Relaxed point defects in RbMgLiO2 (I-4m2)

Each is one defect in a periodic cell, named by the atoms that it adds and removes. Nearby atoms may have rearranged, and its site needn't be the most stable one. Unless it was free, the lattice is the bulk crystal's, which may come from another functional.

One interstitial H atom (HLi12Mg12O24Rb12, charge +1), loosely relaxed in r2SCAN:
61
Lattice="7.0433 -7.0433 0 8.8041 1.7608 -5.7703 8.8041 1.7608 5.7703" pbc="T T T"
O 10.567 -3.499 -3.787
O 14.091 -0.011 -3.786
O 17.588 -3.551 -3.734
O 14.108 -3.549 -3.737
O 7.066 0.046 -3.732
O 10.547 0.04 -3.733
Li 14.012 -5.272 -2.912
Mg 12.316 -3.515 -2.892
Mg 15.848 -3.438 -2.902
Li 7.03 -1.757 -2.879
Li 10.578 -1.763 -2.876
Li 14.077 -1.746 -2.876
Mg 8.806 -0.063 -2.898
Mg 12.341 0.004 -2.889
Li 10.649 1.768 -2.931
O 12.317 -5.275 -2.011
O 8.804 -1.766 -1.986
O 12.328 -1.756 -2.013
O 15.851 -1.738 -1.984
O 12.34 1.768 -2.018
O 15.836 -5.272 -1.894
H 15.876 -5.275 -0.946
Rb 3.424 -0.06 -0.06
Rb 10.508 -3.627 -0.016
Rb 7.072 -3.494 -0.039
Rb 21.164 -3.542 -0.047
Rb 13.962 -3.378 0.03
Rb 17.73 -3.354 0.022
Rb 6.887 -0.07 0.035
Rb 10.709 -0.149 0.027
Rb 14.179 0.054 -0.006
Rb 17.663 0.108 -0.045
O 15.846 -5.272 1.806
O 12.315 -5.275 1.956
O 8.81 -1.794 1.976
O 12.331 -1.757 1.982
O 15.846 -1.714 1.975
O 12.345 1.769 1.953
Mg 14.103 -5.273 2.78
Li 15.847 -3.497 2.778
Li 8.81 -0.007 2.775
Mg 10.552 1.767 2.766
Mg 10.582 -5.275 2.874
Li 8.823 -3.509 2.893
Li 12.336 -3.52 2.865
Li 19.364 -3.52 2.857
Mg 7.054 -1.758 2.864
Mg 10.571 -1.764 2.865
Mg 14.089 -1.746 2.868
Mg 17.604 -1.744 2.86
Li 5.291 0.01 2.856
Li 12.321 0.011 2.858
Mg 14.073 1.767 2.878
O 14.114 -3.531 3.706
O 17.585 -3.532 3.688
O 7.071 0.026 3.697
O 10.544 0.025 3.692
O 10.58 -3.518 3.762
O 14.079 0.009 3.765
Rb 15.826 -5.215 5.663
Rb 12.36 -1.81 5.757

One interstitial H atom (HLi12Mg12O24Rb12, charge -1), loosely relaxed in r2SCAN:
61
Lattice="7.0433 -7.0433 0 8.8041 1.7608 -5.7703 8.8041 1.7608 5.7703" pbc="T T T"
Rb 8.824 1.759 -5.723
O 14.092 -3.55 -3.762
O 10.555 0.001 -3.788
O 14.083 -0.004 -3.781
O 10.568 -3.557 -3.738
O 17.605 -3.526 -3.744
O 7.136 0.069 -3.749
Li 14.083 -1.783 -2.956
Li 14.085 -5.319 -2.853
Mg 12.332 -3.565 -2.875
Mg 15.845 -3.535 -2.869
Mg 19.365 -3.516 -2.869
Li 10.571 -1.787 -2.907
Li 17.59 -1.777 -2.881
Mg 12.31 -0.01 -2.947
Li 10.577 1.77 -2.88
Li 10.587 -5.324 -2.829
Mg 8.832 -3.55 -2.816
Mg 8.837 0.007 -2.837
O 12.331 -1.772 -2.052
O 12.342 -5.35 -2.029
O 8.837 -1.763 -1.994
O 15.837 -1.753 -2.043
O 12.331 1.746 -2.042
O 8.799 -5.286 -1.883
O 15.886 -5.272 -1.944
O 19.325 -1.777 -1.944
O 5.275 -1.764 -1.658
Rb 14.095 0.004 -0.455
Rb 6.998 -3.517 -0.052
Rb 7.027 0.004 -0.057
Rb 10.533 -3.529 0.046
Rb 3.56 -0.01 -0.048
Rb 21.123 -3.569 0.071
Rb 14.078 -3.466 0.07
Rb 17.6 -3.531 0.066
Rb 10.615 -0.004 0.055
Rb 17.564 -0.008 0.05
H 14.087 -0.011 1.809
O 12.312 -5.26 2.007
O 15.838 -5.253 2.033
O 8.807 -1.769 1.98
O 12.228 -1.834 2.023
O 15.936 -1.843 2.031
O 12.229 1.834 2.034
Li 12.323 0.006 2.738
Li 15.847 -0.009 2.725
Mg 7.054 -1.759 2.822
Mg 14.078 -1.601 2.805
Li 5.281 0.016 2.81
Mg 14.088 1.595 2.802
Mg 14.074 -5.244 2.893
Li 12.321 -3.491 2.917
Li 15.817 -3.487 2.94
Mg 10.526 -1.774 2.932
Li 8.791 0.02 2.863
Mg 10.53 1.781 2.956
O 14.062 -3.46 3.743
O 7.033 0.005 3.711
O 10.524 -0.006 3.781
Rb 12.34 -1.76 5.716

One interstitial H atom (HLi12Mg12O24Rb12, atomic moments summing to 0.6 μB), relaxed in r2SCAN:
61
Lattice="7.0433 -7.0433 0 8.8041 1.7608 -5.7703 8.8041 1.7608 5.7703" pbc="T T T"
O 10.58 -3.52 -3.78
O 14.069 -3.484 -3.837
O 10.586 -0.023 -3.833
O 14.08 0.012 -3.781
Li 14.043 -5.279 -3.05
Mg 15.847 -3.425 -3.019
Mg 8.808 -0.079 -3.014
Li 10.613 1.772 -3.045
Li 10.591 -5.283 -2.894
Mg 12.336 -3.509 -2.899
Li 10.584 -1.776 -2.894
Li 14.073 -1.732 -2.895
Mg 12.323 0 -2.899
O 15.847 -5.272 -2.332
O 12.363 -5.28 -2.051
O 12.298 1.774 -2.057
O 8.813 -1.766 -2.039
O 12.331 -1.754 -2.014
O 15.842 -1.743 -2.037
H 15.864 -5.277 -1.262
Rb 10.547 -3.586 -0.015
Rb 21.113 -3.521 -0.021
Rb 7.057 -3.447 -0.045
Rb 17.675 -3.447 0.049
Rb 3.509 -0.053 -0.025
Rb 10.663 -0.115 0.049
Rb 14.135 0.037 -0.008
Rb 17.64 0.015 -0.049
Rb 14.007 -3.409 0.054
Rb 6.964 -0.001 0.063
O 8.824 -5.234 1.936
O 15.831 1.727 1.939
O 12.324 -5.26 2.007
O 12.331 -1.755 2.021
O 15.845 -1.767 2.016
O 8.807 -1.74 2.017
O 12.337 1.756 2.007
O 15.843 -5.272 2.154
Mg 10.562 -5.255 2.87
Mg 14.071 -5.27 2.917
Li 8.815 -3.482 2.882
Li 12.32 -3.507 2.899
Li 15.851 -3.522 2.917
Mg 14.086 -1.759 2.9
Mg 17.621 -1.766 2.866
Mg 7.035 -1.74 2.874
Mg 10.572 -1.748 2.891
Li 5.259 0.013 2.873
Li 8.805 0.019 2.914
Li 12.336 0.001 2.896
Li 15.843 -0.022 2.879
Mg 14.095 1.748 2.878
Mg 10.581 1.766 2.901
O 10.557 -3.509 3.775
O 14.066 -3.504 3.805
O 17.647 -3.505 3.778
O 7.007 -0.002 3.787
O 10.587 -0.001 3.792
O 14.1 0.002 3.779
Rb 15.84 -5.237 5.687
Rb 12.347 -1.787 5.767
